Relaxed crystal structures

YAl2Si2 (P-3m1), relaxed in PBE:
{"group": "P-3m1", "cell": {"a": 4.202, "c": 6.584}, "sites": [["Y", "1a", 0, 0, 0], ["Al", "2d", "1/3", "2/3", 0.3554], ["Si", "2d", "1/3", "2/3", 0.7402]]}

SmIrAl4Si2 (P4/mmm), relaxed in PBE:
{"group": "P4/mmm", "cell": {"a": 4.236, "c": 8.07}, "sites": [["Sm", "1a", 0, 0, 0], ["Ir", "1b", 0, 0, 0.5], ["Al", "4i", 0, 0.5, 0.3317], ["Si", "2h", 0.5, 0.5, 0.1429]]}

LaPtAl4Si2 (P4/mmm), relaxed in PBE:
{"group": "P4/mmm", "cell": {"a": 4.348, "c": 7.881}, "sites": [["La", "1a", 0, 0, 0], ["Pt", "1b", 0, 0, 0.5], ["Al", "4i", 0, 0.5, 0.3271], ["Si", "2h", 0.5, 0.5, 0.147]]}
